Relaxed structures: amorphous Al66Si34 oxynitride with 16% N

A learned potential made each cell by melting and quenching, and DFT then relaxed it at 0 K.

A cell of the glass, with its volume free (Al26N10O52Si14), relaxed in r2SCAN+rVV10:
102
Lattice="10.5966 0 0 0 10.5966 0 0 0 10.5966" pbc="T T T"
Si 5.979 6.129 0.105
N 1.384 2.854 0.389
O 7.001 10.477 0.377
O 9.513 1.024 0.523
O 4.475 6.383 0.577
O 8.836 3.66 0.755
O 10.426 9.096 0.825
Si 4.743 2.365 1.016
Al 10.198 2.566 0.951
O 6.268 2.973 1.016
Al 2.536 4.209 0.969
Al 5.53 9.877 0.983
O 2.499 8.387 1.137
N 6.95 5.697 1.388
N 4.579 0.748 1.632
Si 7.487 3.959 1.575
O 3.877 3.495 1.79
O 2.072 5.713 1.787
Al 3.348 6.951 1.753
Al 1.066 9.073 1.939
O 5.798 8.362 2.022
O 8.334 7.884 2.3
Si 6.96 7.118 2.407
O 1.662 0.063 2.526
Si 3.38 0.317 2.726
O 10.129 5.168 2.683
O 10.525 2.574 2.865
Al 0.897 6.101 3.059
N 7.885 3.681 3.222
O 0.544 7.881 3.154
O 3.737 7.113 3.436
Si 9.562 3.915 3.505
O 3.919 9.656 3.488
Al 1.133 1.461 3.632
Al 9.413 8.137 3.598
O 2.983 1.595 3.696
O 6.299 6.839 3.893
Al 5.06 8.378 3.855
O 7.233 1.05 4.189
O 9.254 9.804 4.318
Al 7.007 2.729 4.511
O 1.647 5.733 4.582
O 6.707 9.072 4.823
N 8.909 7.051 4.923
Si 7.742 10.345 4.928
O 5.294 2.966 4.996
O 9.932 4.046 5.063
Al 3.258 6.721 5.106
O 0.603 0.919 5.195
Al 3.977 1.769 5.195
Al 7.127 7.282 5.465
O 3.929 5.111 5.577
O 4.421 8.17 5.597
O 4.638 0.306 5.829
Al 10.143 10.28 5.949
N 2.6 2.553 6.059
O 7.399 3.628 6.054
Al 5.684 4.38 6.142
Al 1.082 5.73 6.226
N 8.324 0.045 6.527
O 6.296 5.998 6.539
O 2.143 7.14 6.475
Si 9.424 7.367 6.462
O 10.595 8.618 6.543
Si 3.182 3.988 6.57
Al 9.035 4.174 6.6
Si 4.46 9.525 6.626
Al 1.072 1.839 6.875
N 10.149 5.952 7.117
O 9.999 2.798 7.256
N 7.97 7.73 7.27
O 1.934 4.681 7.402
Al 1.629 8.508 7.404
O 3.019 9.549 7.431
O 0.123 0.432 7.534
O 4.503 4.049 7.598
Al 9.128 1.316 7.713
N 5.714 9.28 7.799
Al 7.592 9.443 7.798
Al 7.073 6.282 8.141
O 8.278 4.959 8.277
O 4.145 7.048 8.54
O 1.823 2.256 8.559
Si 9.684 5.685 8.784
Al 4.206 5.302 8.888
O 8.006 1.44 9.007
Si 5.125 8.264 8.99
Al 1.488 3.934 9.097
O 1.217 8.446 9.121
O 8.763 9.666 9.262
O 5.929 5.177 9.374
O 0.055 4.7 9.513
O 9.384 7.006 9.604
O 6.451 7.47 9.71
O 2.877 4.746 9.856
Al 10.091 8.561 9.87
Si 2.351 1.743 10.058
Al 2.567 9.159 10.115
Si 8.313 0.432 10.244
O 3.952 2.188 10.151
O 4.429 9.138 10.206
O 2.139 0.196 10.278

A cell of the glass, with its volume free (Al26N10O50Si13), relaxed in r2SCAN+rVV10:
99
Lattice="10.3811 0 0 0 10.3811 0 0 0 10.3811" pbc="T T T"
O 4.416 4.404 0.079
Al 8.153 5.97 0.111
O 1.841 5.003 0.214
O 9.252 4.665 0.554
Al 2.229 6.725 0.601
Al 5.645 0.033 0.746
Al 5.418 3.115 0.71
O 7.192 3.191 0.674
Al 0.02 0.741 0.987
Al 0.428 4.042 0.973
Al 5.37 7.369 1.022
N 9.436 9.578 1.098
O 3.836 0.134 1.24
O 6.689 6.09 1.318
Si 10.058 8.056 1.3
O 3.694 7.32 1.524
O 6.216 8.812 1.527
O 7.036 0.749 1.585
O 1.272 7.849 1.634
Al 7.82 9.61 1.982
O 1.334 1.142 2.199
Al 7.528 2.375 2.26
O 9.397 1.795 2.363
O 5.485 2.596 2.364
O 9.226 7.247 2.41
Al 2.86 0.43 2.668
N 0.759 3.76 2.728
Al 2.621 7.752 2.897
Si 6.557 5.557 2.988
Si 0.449 2.186 3.204
O 4.97 5.452 3.189
O 2.238 6.067 3.169
O 7.444 4.183 3.251
O 2.317 9.388 3.621
O 7.982 9.642 3.695
O 3.631 1.441 3.863
Al 1.031 5.063 3.92
O 7.395 1.839 4.004
Al 5.33 1.979 3.97
O 7.182 6.637 3.979
Al 8.844 7.083 4.092
Al 3.726 5.786 4.405
O 3.535 7.618 4.559
O 9.977 5.764 4.714
Si 7.594 0.364 4.752
N 0.934 1.741 4.779
O 5.92 0.217 5.008
Al 7.414 3.564 4.994
N 5.686 3.099 5.334
O 2.267 4.885 5.253
O 9.245 8.235 5.279
Si 2.702 8.853 5.253
Al 2.654 1.41 5.384
O 9.077 3.411 5.563
O 4.575 5.622 5.923
O 1.351 8.36 5.989
N 3.458 10.147 5.983
O 8.476 0.66 6.05
Al 10.33 2.382 6.134
Al 9.539 5.095 6.334
Si 5.098 10.169 6.406
O 7.641 5.023 6.475
Si 10.186 8.22 6.539
N 3.208 2.708 6.57
Si 4.914 2.78 6.739
Si 2.319 4.151 6.743
O 0.654 3.989 6.944
O 5.946 9.002 7.101
O 5.348 1.196 7.332
O 9.907 6.668 7.335
Si 4.229 6.121 7.376
O 3.675 7.653 7.455
O 0.221 1.456 7.596
Al 9.047 0.514 7.74
Si 6.734 4.895 7.82
N 9.657 9.169 7.843
O 5.719 3.6 7.933
N 3.071 5.017 8.062
O 5.736 6.165 8.076
N 8.103 1.763 8.727
Al 6.321 8.374 8.704
Al 9.344 7.707 8.797
Al 6.398 1.217 8.851
Si 3.467 8.366 8.921
O 3.563 9.95 8.899
Al 0.987 1.845 9.113
O 7.79 4.784 9.056
O 7.665 7.397 9.329
N 2.584 2.585 9.501
O 2.21 7.632 9.54
O 6.399 9.951 9.516
Si 3.044 4.178 9.612
O 4.891 7.84 9.711
Al 8.491 3.192 9.857
Al 3.163 0.867 10.026
O 1.315 0.422 10.11
O 5.136 1.619 10.115
O 10.244 2.531 10.353
O 9.85 7.063 10.352

A cell of the glass, with its volume free (Al25N9O50Si13), relaxed in r2SCAN+rVV10:
97
Lattice="10.4181 0 0 0 10.4181 0 0 0 10.4181" pbc="T T T"
N 3.649 3.137 0.095
Al 8.979 6.739 0.101
O 1.313 9.077 0.258
O 3.83 6.351 0.356
O 7.382 0.151 0.493
Al 8.818 1.235 0.897
N 2.239 0.855 1.098
Al 6.419 1.455 1.111
O 5.935 4.572 1.059
N 1.651 4.744 1.13
Al 8.142 9.136 1.239
O 7.624 7.38 1.259
Si 3.352 2.031 1.367
O 9.695 10.322 1.513
Al 10.286 4.78 1.623
Si 2.931 5.752 1.587
N 9.992 6.693 1.75
Al 0.989 10.073 1.783
O 4.885 1.422 1.965
O 7.84 2.06 2.154
O 8.523 4.779 2.423
O 2.354 7.002 2.442
Si 5.588 4.859 2.623
O 10.374 3.19 2.692
O 4.015 5.163 2.684
Al 8.223 6.494 2.671
Si 0.791 7.085 2.83
O 3.053 2.619 2.909
O 7.458 9.513 2.858
O 0.845 8.75 3.09
Al 8.595 3.27 3.267
O 6.454 6.086 3.339
Al 1.364 2.484 3.505
O 5.904 3.533 3.502
Al 4.778 2.191 3.622
O 0.994 0.786 3.689
O 0.483 6.062 4.099
Si 7.01 9.922 4.286
O 8.337 7.343 4.362
O 6.303 0.933 4.515
Al 1.285 9.708 4.508
Al 6.446 6.872 4.933
O 6.008 8.743 4.924
O 2.985 9.77 4.994
O 1.611 3.501 5.055
N 8.955 3.673 5.088
O 4.504 6.913 5.117
Al 0.131 4.723 5.197
N 4.21 1.982 5.316
O 8.33 9.824 5.346
Al 4.258 8.63 5.414
Si 9.115 8.309 5.45
O 0.176 8.895 5.589
Si 3.038 3.084 5.985
Al 5.961 1.757 6.139
N 3.9 4.5 6.285
Si 3.603 6.129 6.271
O 2.184 6.818 6.329
Al 3.564 0.588 6.416
O 6.877 5.876 6.392
Si 8.14 3.189 6.468
O 6.468 3.428 6.534
O 7.797 1.578 6.63
Al 9.078 0.408 6.771
O 10.372 1.514 6.834
O 10.246 5.552 6.783
O 8.549 7.704 6.82
O 4.099 9.273 7.048
N 2.561 1.927 7.164
Al 5.565 4.83 7.156
Al 8.514 5.948 7.339
O 5.266 0.836 7.456
O 4.545 6.566 7.589
Al 1.17 6.355 7.696
O 8.608 3.961 7.9
Si 1.105 1.73 7.962
O 9.21 9.796 8.12
Si 5.122 9.821 8.276
O 6.459 8.994 8.41
Al 8.098 8.415 8.515
O 0.465 7.596 8.57
O 2.33 5.374 8.713
O 1.288 0.248 8.754
N 0.765 3.108 8.919
O 5.239 4.644 8.936
O 8.114 6.597 8.927
Al 3.957 5.974 9.132
Si 9.581 3.532 9.281
Al 0.166 9.149 9.259
O 4.142 9.963 9.536
Al 2.042 4.007 9.925
O 8.978 2.232 9.96
O 6.201 2.396 10.103
O 9.045 8.559 10.131
Al 2.507 10.239 10.054
Si 5.26 3.663 10.272
O 9.531 4.841 10.286

A cell of the glass, with its volume free (Al26N10O50Si13), relaxed in r2SCAN+rVV10:
99
Lattice="10.3369 0 0 0 10.3369 0 0 0 10.3369" pbc="T T T"
Al 7.343 3.388 0.159
Al 2.756 4.316 0.151
O 6.105 2.142 0.37
Al 6.575 0.335 0.495
N 9.752 5.998 0.504
O 2.371 6.092 0.656
Al 3.515 9.303 0.674
N 0.765 1.071 0.825
O 4.816 0.164 0.86
O 8.266 1.016 0.913
Al 5.974 5.386 0.867
N 9.756 8.685 1.006
O 6.05 7.055 1.167
Al 4.426 1.896 1.257
O 1.54 3.94 1.442
O 4.652 4.327 1.479
N 7.532 4.612 1.538
Si 0.537 9.839 1.536
Al 1.113 5.667 1.774
O 2.002 9.166 1.777
Si 8.792 5.61 1.953
O 6.927 9.337 1.993
O 2.964 1.689 2.217
O 4.186 8.423 2.195
Al 1.374 2.371 2.261
Si 5.789 8.133 2.336
O 9.708 2.579 2.502
Al 8.592 8.734 2.533
Al 8.76 1.19 2.601
O 10.099 5.062 2.868
O 9.919 10.19 2.86
O 5.358 2.384 2.972
Si 4.856 3.965 3.107
O 1.806 6.695 3.114
N 8.478 6.897 3.138
Al 2.795 8.248 3.341
O 3.386 4.257 3.659
O 5.985 7.648 3.842
Al 9.82 3.643 3.858
O 5.94 4.855 3.884
O 7.782 1.037 4.05
O 1.09 2.816 4.063
Al 6.898 6.236 4.151
Al 6.024 1.391 4.302
Al 2.627 5.656 4.283
O 8.506 8.963 4.426
N 2.628 9.459 4.71
O 5.224 10.258 4.743
Si 9.109 7.499 4.812
O 3.627 6.878 4.876
N 8.708 4.008 5.206
Si 1.955 3.079 5.391
Al 8.516 0.106 5.557
O 3.348 2.417 5.55
O 1.878 4.75 5.622
N 0.195 7.645 5.645
Si 4.003 9.764 5.65
O 8.005 6.501 5.681
Al 1.13 9.278 5.693
N 6.141 2.367 5.799
O 10.33 0.272 5.896
Si 7.615 2.994 6.178
Si 8.674 5.146 6.517
O 8.603 1.771 6.643
Al 3.953 6.828 6.568
Al 4.604 2.127 6.721
O 0.946 2.887 6.689
O 4.249 8.535 6.818
O 7.832 9.49 6.863
O 3.877 0.468 7.04
O 5.17 5.786 7.219
Al 10.26 1.419 7.287
O 7.549 4.24 7.314
Al 1.308 4.682 7.361
Al 0.716 7.354 7.422
O 1.641 9.001 7.387
O 2.376 6.38 7.526
N 9.96 5.516 7.591
O 4.664 3.239 8.016
Al 3.234 9.416 8.154
Si 5.107 4.71 8.421
Si 8.119 9.493 8.433
O 9.267 0.351 8.69
O 0.83 1.766 8.814
O 8.838 8.037 8.862
O 1.388 4.418 9.133
O 0.909 7.428 9.247
Al 9.972 4.713 9.413
O 3.898 5.278 9.397
Al 2.673 6.714 9.401
O 6.865 9.798 9.37
O 3.608 8.21 9.52
O 2.736 0.048 9.616
O 6.325 4.683 9.572
O 8.999 3.198 9.75
Si 1.96 1.422 9.926
Al 9.595 1.472 10.048
Si 9.846 7.585 10.094
O 3.138 2.541 10.175

A cell of the glass, with its volume free (Al25N9O50Si13), relaxed in r2SCAN+rVV10:
97
Lattice="10.3867 0 0 0 10.3867 0 0 0 10.3867" pbc="T T T"
O 5.09 3.769 0.155
Al 6.972 4.301 0.269
O 7.636 2.008 0.441
Si 9.331 2.802 0.546
O 1.136 4.913 0.469
Si 1.605 9.233 0.715
Al 10.126 5.67 1.001
O 2.357 7.836 1.047
Al 3.543 1.406 1.18
N 8.773 4.293 1.207
Si 3.939 7.538 1.223
O 2.376 0.149 1.321
Al 9.503 0.051 1.386
O 7.55 7.757 1.476
O 9.968 1.722 1.551
O 4.077 6.028 1.636
N 0.204 9.058 1.736
Al 4.579 4.432 1.822
O 3.211 3.074 1.882
Al 6.825 1.269 1.952
O 6.346 4.52 2.023
O 7.902 10.286 2.243
O 5.056 1.106 2.283
O 4.449 8.559 2.393
O 0.054 6.383 2.656
Al 7.833 4.108 2.8
Si 0.248 8.025 3.05
Al 7.718 8.65 2.973
O 7.337 2.443 3.202
Si 2.731 3.339 3.477
O 4.072 4.363 3.707
O 1.338 4.05 3.771
Al 4.384 0.886 3.946
Si 4.818 8.366 3.943
O 9.233 8.243 3.994
Al 0.099 5.222 4.058
O 1.507 8.096 4.053
O 6.41 8.566 4.089
O 3.021 1.923 4.169
O 8.733 4.716 4.181
O 4.266 6.965 4.476
O 0.774 0.196 4.72
N 3.989 9.641 4.832
Al 7.128 1.991 4.867
Si 4.544 5.443 4.934
Al 2.137 9.484 4.861
O 5.629 1.144 5.118
O 8.27 0.766 5.219
O 6.116 5.296 5.164
O 0.179 6.22 5.494
Al 7.773 4.94 5.747
Al 9.591 7.761 5.889
O 7.1 3.227 6.077
O 3.458 5.138 6.061
O 8.061 6.818 6.222
Si 0.354 0.294 6.267
Al 5.067 10.264 6.396
Si 8.102 0.149 6.685
O 6.761 9.486 6.743
O 1.762 9.741 6.713
O 0.21 1.75 6.873
O 9.139 4.37 6.948
N 9.501 9.551 6.863
Al 10.31 5.65 7.186
Al 7.151 7.834 7.334
Al 2.809 5.69 7.544
O 5.32 1.168 7.658
Al 6.44 2.657 7.664
Al 9.395 2.71 7.741
O 5.746 6.911 7.678
O 10.181 7.32 7.67
O 2.724 7.466 7.697
N 7.961 1.415 7.862
O 4.972 3.655 7.904
O 1.287 4.914 7.949
Si 2.388 9.052 8.099
N 4.104 9.443 8.079
Al 5.864 5.315 8.517
Al 4.346 7.483 8.692
O 7.125 3.959 8.831
O 7.91 8.127 8.923
Al 9.859 8.658 8.877
Si 4.928 0.263 9.017
N 3.992 5.604 8.966
Si 4.039 3.918 9.252
N 9.999 2.948 9.425
O 2.687 3.12 9.368
N 1.285 9.216 9.374
Al 7.807 0.672 9.532
Al 1.163 3.916 9.478
O 6.312 10.251 9.74
O 4.149 1.199 10.003
O 6.809 6.021 10.028
O 9.161 10.078 10.028
O 9.44 6.9 10.327
O 4.701 8.021 10.284
Si 7.835 7.26 10.363

A cell of the glass, with its volume free (Al26N10O52Si14), relaxed in r2SCAN+rVV10:
102
Lattice="10.5266 0 0 0 10.5266 0 0 0 10.5266" pbc="T T T"
O 6.68 0.834 0.089
O 0.88 4.705 0.11
Al 8.77 8.884 0.242
Al 10.105 3.59 0.381
Si 0.183 0.662 0.7
O 2.516 7.918 0.676
O 8.631 4.603 0.954
O 3.309 5.471 0.975
O 8.686 7.307 1.04
Si 1.157 8.663 1.07
O 0.222 2.154 1.185
O 3.942 2.853 1.169
O 7.122 9.077 1.215
O 1.438 10.273 1.191
O 9.4 10.323 1.292
Si 6.421 0.01 1.429
Al 4.057 6.931 1.615
O 4.907 10.189 1.849
Al 7.397 7.629 2.346
O 5.749 6.85 2.354
O 0.654 7.95 2.397
Si 8.549 4.632 2.648
O 7.279 0.756 2.652
Si 3.982 3.288 2.698
O 10.027 4.1 2.872
O 7.294 3.654 3.142
O 3.133 7.233 3.175
Al 4.372 0.361 3.301
O 4.978 2.046 3.284
O 2.437 3.007 3.334
Al 8.82 10.363 3.28
N 4.535 4.669 3.449
N 7.975 6.049 3.366
Al 6.184 5.407 3.519
Al 0.974 3.981 3.713
Si 1.285 7.263 3.779
N 7.998 8.748 3.832
O 2.709 0.389 3.856
Al 6.784 2.076 3.851
O 0.032 10.492 3.912
O 1.678 5.573 3.966
Al 3.417 5.823 4.267
O 10.418 7.033 4.587
Si 1.492 10.041 4.578
O 5.47 0.021 4.653
O 8.554 1.134 4.691
Al 8.755 7.167 4.651
O 1.821 8.523 4.76
Al 2.292 1.989 4.932
Al 6.661 9.28 5.016
N 0.617 2.875 5.163
Al 10.238 1.259 5.378
O 6.198 5.447 5.43
O 5.708 7.932 5.358
N 6.469 2.276 5.719
O 3.682 2.432 5.757
O 1.349 0.526 5.858
Al 4.897 1.26 5.953
O 3.783 6.286 5.976
Si 5.345 6.678 6.225
Al 6.165 3.939 6.414
Al 7.757 1.118 6.46
O 7.577 9.811 6.47
Si 0.668 3.778 6.628
O 1.951 4.677 6.597
O 8.434 6.962 6.56
O 9.84 4.672 6.656
O 4.211 0.064 6.965
O 9.464 1.338 7.065
O 4.843 4.478 7.502
Si 8.74 5.509 7.487
Al 8.611 8.626 7.468
O 10.261 9.076 7.477
N 7.422 4.423 7.746
Al 3.188 5.12 7.669
O 5.693 6.859 7.823
O 0.824 2.751 7.906
O 7.105 1.363 8.133
Si 10.129 1.888 8.509
Si 3.936 10.344 8.517
Al 0.817 9.389 8.74
Al 5.988 5.107 8.777
N 2.663 9.228 8.848
O 9.253 6.064 8.913
O 5.353 9.529 8.914
Al 7.435 2.901 9.012
N 2.623 6.331 8.987
N 7.826 8.887 9.149
Al 6.816 10.477 9.116
O 3.958 1.195 9.337
O 3.099 3.917 9.295
Al 6.117 7.865 9.335
O 0.23 0.578 9.463
N 9.161 2.75 9.537
Si 3.136 7.784 9.64
O 5.902 3.508 9.708
Al 4.265 2.758 10.011
O 6.723 6.222 9.965
Si 2.394 5.104 10.225
O 0.126 8.604 10.288
Al 8.405 6.034 10.424
O 4.64 7.635 10.359
